Relaxed structures from a DFT study of the aqueous cleavage of the Si-Si bond of Si(OH)3-SiH3 (a cluster model of silicon) by water (helped by ethylenediamine); 3 further explicit waters

They can include metastable forms and fragments. Learned potentials proposed many of the starting structures.

The reactants' complex (2 C, 22 H, 2 N, 7 O and 2 Si atoms, singlet), relaxed in B3LYP-D4 in a continuum of water:
35
pbc="F F F"
O 3.637 -0.715 0.93
Si 2.133 -0.759 0.199
O 1.262 0.569 0.415
O 1.445 -2.096 0.872
Si 2.428 -1.12 -2.112
O 0.133 1.326 2.667
N -1.344 0.351 -0.44
C -1.825 -1.053 -0.536
C -2.191 -1.644 0.819
N -1.066 -1.657 1.766
O 1.352 2.532 -1.348
O -0.71 1.685 -2.921
O -2.386 1.916 1.769
H 4.243 -0.021 0.63
H 1.376 1.793 -0.666
H 0.482 -1.983 1.183
H 3.238 -0.043 -2.752
H 3.108 -2.41 -2.424
H 1.113 -1.143 -2.816
H 0.631 2.069 3.039
H 0.631 1.053 1.835
H -0.356 0.408 -0.061
H -1.937 0.928 0.187
H -2.711 -1.064 -1.185
H -1.034 -1.639 -1.025
H -2.508 -2.682 0.64
H -3.065 -1.105 1.227
H -1.271 -2.301 2.532
H -0.951 -0.739 2.202
H 2.235 2.542 -1.746
H 0.099 2.014 -2.449
H -0.381 1.024 -3.548
H -1.301 0.8 -1.376
H -3.013 1.424 2.319
H -1.497 1.738 2.171

The products' complex (2 C, 22 H, 2 N, 7 O and 2 Si atoms, singlet), relaxed in B3LYP-D4 in a continuum of water:
35
pbc="F F F"
O 0.902 -2.786 1.155
Si 1.107 -1.228 0.591
O 1.604 -1.262 -0.976
O 2.373 -0.537 1.386
Si 2.068 2.868 0.589
O -0.299 -0.488 0.769
N -1.1 0.983 -1.268
C -1.975 0.285 -2.253
C -1.203 -0.574 -3.241
N -0.514 -1.709 -2.611
O 1.729 0.362 3.9
O -0.811 0.807 2.998
O -2.54 -1.941 0.676
H 1.685 -3.355 1.141
H 0.836 -1.415 -1.62
H 3.391 2.513 1.156
H 2.074 4.306 0.216
H 1.005 2.636 1.594
H 1.799 2.059 -0.624
H -0.639 0.333 2.125
H -0.285 1.408 -1.727
H -1.613 1.748 -0.817
H -0.746 0.345 -0.462
H -2.695 -0.316 -1.679
H -2.531 1.051 -2.809
H -1.932 -0.902 -4.004
H -0.453 0.047 -3.758
H -1.188 -2.294 -2.109
H -0.115 -2.305 -3.339
H 2.166 1.206 4.087
H 2.205 -0.225 2.309
H 0.794 0.601 3.668
H -0.892 1.743 2.762
H -1.685 -1.428 0.737
H -2.525 -2.538 1.438

An intermediate (2 C, 22 H, 2 N, 7 O and 2 Si atoms, singlet), relaxed in B3LYP-D4 in a continuum of water:
35
pbc="F F F"
O 0.583 -2.394 0.776
Si 1.084 -0.875 1.391
O -0.642 -0.372 1.454
O 1.413 0.452 0.402
Si 1.409 -0.68 3.727
O -1.077 -2.895 -1.308
N -1.969 0.345 -0.817
C -2.346 1.782 -0.886
C -1.143 2.693 -1.068
N -0.22 2.631 0.072
O 2.772 -1.447 1.212
O -0.392 -0.76 -2.92
O 2.156 0.01 -2.138
H -2.808 -0.245 -0.824
H -1.201 -0.988 1.948
H 0.719 1.174 0.319
H 0.265 -0.155 4.536
H 1.764 -1.993 4.349
H 2.563 0.22 4.04
H -0.881 -3.808 -1.564
H -0.496 -2.717 -0.523
H -1.434 0.096 0.067
H 1.341 -2.976 0.619
H -3.034 1.911 -1.732
H -2.889 2.028 0.039
H -1.536 3.711 -1.24
H -0.594 2.401 -1.978
H 0.533 3.309 -0.063
H -0.701 2.913 0.93
H 3.416 -0.731 1.292
H -1.388 0.053 -1.637
H 0.539 -0.526 -2.689
H -0.561 -1.616 -2.459
H 2.805 -0.709 -2.153
H 1.951 0.155 -1.174

An intermediate (2 C, 22 H, 2 N, 7 O and 2 Si atoms, singlet), relaxed in B3LYP-D4 in a continuum of water:
35
pbc="F F F"
O 2.096 -3.294 0.129
Si 1.619 -1.727 0.213
O 1.361 -1.229 -1.315
O 2.801 -0.859 0.929
Si 2.444 2.42 1.634
O 0.21 -1.605 1.055
N -1.5 0.265 -0.381
C -2.507 -0.198 -1.372
C -1.877 -0.709 -2.658
N -0.962 -1.841 -2.435
O 0.151 0.309 2.935
O -2.229 1.474 2.093
O 0.804 1.513 -1.597
H 2.242 -3.773 0.958
H 0.454 -1.487 -1.75
H 2.592 0.07 1.232
H 3.924 2.758 1.733
H 1.908 3.565 2.479
H 2.193 3.061 0.269
H 0.185 -0.991 1.837
H -0.78 0.883 -0.815
H -1.928 0.783 0.416
H -0.984 -0.524 0.052
H -3.111 -0.979 -0.887
H -3.164 0.651 -1.604
H -2.706 -0.978 -3.335
H -1.31 0.101 -3.143
H -1.448 -2.601 -1.951
H -0.673 -2.226 -3.338
H 0.355 0.124 3.866
H 0.918 0.855 2.598
H -1.396 1.136 2.498
H -2.159 2.439 2.142
H 1.175 0.603 -1.561
H 1.304 2.01 -0.923

An intermediate (2 C, 22 H, 2 N, 7 O and 2 Si atoms, singlet), relaxed in B3LYP-D4 in a continuum of water:
35
pbc="F F F"
O -0.427 0.831 -3.28
Si 0.062 -0.43 -2.319
O 0.88 0.175 -1.095
O 0.915 -1.528 -3.222
Si -3.645 0.357 -0.382
O -0.608 -3.252 0.032
N -0.359 1.002 1.17
C -0.315 -0.158 2.098
C 1.07 -0.779 2.184
N 1.444 -1.497 0.936
O -1.24 -1.343 -1.87
O 1.603 3.018 1.637
O 2.345 2.347 -0.903
H -0.919 0.609 -4.084
H 0.01 0.739 0.21
H 1.797 -1.257 -3.517
H -4.568 1.305 -1.143
H -3.157 1.396 0.639
H -4.716 -0.258 0.516
H -0.877 -2.634 -0.691
H -0.361 -4.074 -0.418
H -1.328 1.335 1.055
H 0.236 1.793 1.501
H -0.611 0.189 3.096
H -1.055 -0.894 1.755
H 1.835 -0.015 2.38
H 1.083 -1.502 3.011
H 1.389 -0.855 0.086
H 0.782 -2.279 0.728
H 2.391 -1.885 1.004
H -2.005 -0.838 -1.429
H 1.938 2.85 0.718
H 1.321 3.945 1.639
H 3.273 2.089 -1.003
H 1.816 1.502 -1.037
